Relaxed crystal structures

CoTiF6 (R-3), relaxed in r2SCAN+U:
{"group": "R-3", "cell": {"a": 5.193, "c": 13.441}, "sites": [["Co", "3a", 0, 0, 0], ["Ti", "3b", 0, 0, 0.5], ["F", "18f", 0.0161, 0.401, 0.2472]]}

PbCoF6 (R-3), relaxed in r2SCAN+U:
{"group": "R-3", "cell": {"a": 5.205, "c": 14.222}, "sites": [["Co", "3a", 0, 0, 0], ["Pb", "3b", 0, 0, 0.5], ["F", "18f", -0.0063, 0.3535, 0.2513]]}

CoF4 (P21/c), relaxed in r2SCAN+U:
{"group": "P2_1/c", "cell": {"a": 5.328, "b": 4.789, "c": 5.355, "beta": 116.35}, "sites": [["Co", "2a", 0, 0, 0], ["F", "4e", 0.8873, 0.3051, 0.1329], ["F", "4e", 0.3265, 0.1331, 0.124]]}

CoF4 (P21/c), relaxed in r2SCANh:
{"group": "P2_1/c", "cell": {"a": 5.348, "b": 4.778, "c": 5.336, "beta": 116.26}, "sites": [["Co", "2a", 0, 0, 0], ["F", "4e", 0.8902, 0.3032, 0.1335], ["F", "4e", 0.3231, 0.1305, 0.124]]}

CoF3 (C2/c), relaxed in r2SCANh:
{"group": "C2/c", "cell": {"a": 8.727, "b": 4.948, "c": 5.308, "beta": 123.42}, "sites": [["Co", "4c", 0.25, 0.25, 0], ["F", "4e", 0, 0.6362, 0.25], ["F", "8f", 0.193, 0.0469, 0.2532]]}

CoSnF8 (P-1), relaxed in r2SCAN+U:
{"group": "P-1", "cell": {"a": 5.446, "b": 5.041, "c": 5.502, "alpha": 89.82, "beta": 117.93, "gamma": 91.12}, "sites": [["Co", "1a", 0, 0, 0], ["Sn", "1g", 0, 0.5, 0.5], ["F", "2i", 0.8898, 0.2982, 0.1428], ["F", "2i", 0.1162, 0.8188, 0.3464], ["F", "2i", 0.3197, 0.134, 0.1196], ["F", "2i", 0.3632, 0.3658, 0.6515]]}

CoGeF8 (P-1), relaxed in r2SCAN+U:
{"group": "P-1", "cell": {"a": 5.406, "b": 4.817, "c": 5.267, "alpha": 90.01, "beta": 117.37, "gamma": 90.43}, "sites": [["Co", "1a", 0, 0, 0], ["Ge", "1g", 0, 0.5, 0.5], ["F", "2i", 0.883, 0.3078, 0.156], ["F", "2i", 0.1201, 0.7955, 0.3547], ["F", "2i", 0.3196, 0.1374, 0.1266], ["F", "2i", 0.3255, 0.3577, 0.633]]}

LiCoGeF8 (P-1), relaxed in r2SCAN+U:
{"group": "P-1", "cell": {"a": 5.541, "b": 4.693, "c": 5.474, "alpha": 90.53, "beta": 113.1, "gamma": 86.62}, "sites": [["Li", "1f", 0.5, 0, 0.5], ["Co", "1a", 0, 0, 0], ["Ge", "1g", 0, 0.5, 0.5], ["F", "2i", 0.8691, 0.2986, 0.1951], ["F", "2i", 0.1383, 0.7496, 0.3377], ["F", "2i", 0.3144, 0.1403, 0.1342], ["F", "2i", 0.295, 0.2878, 0.6075]]}
